Relaxed surfaces of SnBi2Te4 (R-3m)

Miller indices refer to the conventional cell with roughly a = 4.4 Å, c = 42.4 Å. A slab's termination, or an adsorbate's site, needn't be the most stable one. Unless it was free, the lattice is the bulk crystal's, which may come from another functional.

A (0001) slab (2 Bi, 1 Sn and 4 Te atoms), relaxed in r2SCAN+rVV10:
7
Lattice="4.4176 0 0 -2.2088 3.8258 0 0 0 25.6407" pbc="T T F"
Te 0 0 7.252
Bi 0 2.551 8.916
Te 2.209 1.275 10.988
Sn 0 0 12.82
Te 0 2.551 14.653
Bi 2.209 1.275 16.725
Te 0 0 18.389
